Relaxed crystal structures

CuB4O7 (Cmcm), relaxed in r2SCAN:
{"group": "Cmcm", "cell": {"a": 10.8, "b": 6.475, "c": 5.108}, "sites": [["Cu", "4c", 0, 0.2209, 0.25], ["B", "8e", 0.2031, 0, 0], ["B", "8g", 0.1139, 0.6869, 0.25], ["O", "4c", 0, 0.576, 0.25], ["O", "8g", 0.2205, 0.5226, 0.25], ["O", "16h", 0.127, 0.1834, 0.5201]]}

CuNiO2 (P3121), relaxed in r2SCAN:
{"group": "P3_121", "cell": {"a": 2.939, "c": 14.965}, "sites": [["Cu", "3a", 0.2247, 0, "1/3"], ["Ni", "3b", 0.5496, 0, "5/6"], ["O", "6c", 0.7727, 0.0953, 0.4225]]}

CuO (P6422), relaxed in r2SCAN:
{"group": "P6_422", "cell": {"a": 2.944, "c": 7.797}, "sites": [["Cu", "3c", 0.5, 0, 0], ["O", "3b", 0, 0, 0.5]]}

Cu3Ni4O7 (R3), relaxed in r2SCAN:
{"group": "R3", "cell": {"a": 7.852, "c": 7.205}, "sites": [["Ni", "3a", 0, 0, 0.976], ["Cu", "9b", 0.7098, 0.571, -0.0139], ["Ni", "9b", 0.1443, 0.7151, 0.9796], ["O", "3a", 0, 0, 0.4764], ["O", "9b", 0.0519, 0.2293, 0.1404], ["O", "9b", 0.4829, 0.4053, 0.1552]]}

CuNi2O3 (P3121), relaxed in r2SCAN:
{"group": "P3_121", "cell": {"a": 2.943, "c": 22.147}, "sites": [["Cu", "3a", 0.895, 0, "1/3"], ["Ni", "6c", 0.1222, 0.4549, 0.4456], ["O", "6c", 0.4442, 0.0985, 0.3934], ["O", "3b", 0.2089, 0, "5/6"]]}

CuInGaO4 (R3m), relaxed in r2SCAN:
{"group": "R3m", "cell": {"a": 3.395, "c": 24.27}, "sites": [["In", "3a", 0, 0, 0], ["Cu", "3a", 0, 0, 0.2145], ["Ga", "3a", 0, 0, 0.7899], ["O", "3a", 0, 0, 0.2944], ["O", "3a", 0, 0, 0.7119], ["O", "3a", 0, 0, 0.1281], ["O", "3a", 0, 0, 0.8689]]}

CuInGaO4 (P2/m), relaxed in r2SCAN:
{"group": "P2/m", "cell": {"a": 5.871, "b": 3.362, "c": 8.383, "beta": 103.33}, "sites": [["Cu", "2m", 0.2141, 0, 0.6415], ["In", "1a", 0, 0, 0], ["In", "1e", 0.5, 0.5, 0], ["Ga", "2n", 0.2915, 0.5, 0.364], ["O", "2m", 0.1483, 0, 0.3931], ["O", "2m", 0.2894, 0, 0.8775], ["O", "2n", 0.2051, 0.5, 0.1296], ["O", "2n", 0.3849, 0.5, 0.615]]}

CuNiO2 (P3121), relaxed in r2SCAN:
{"group": "P3_121", "cell": {"a": 2.944, "c": 29.918}, "sites": [["Cu", "6c", 0.3411, 0.4577, 0.3764], ["Ni", "6c", 0.8993, 0.232, 0.4598], ["O", "3a", 0.4164, 0, "1/3"], ["O", "6c", 0.2558, 0.9104, 0.4212], ["O", "3b", 0.4371, 0, "5/6"]]}
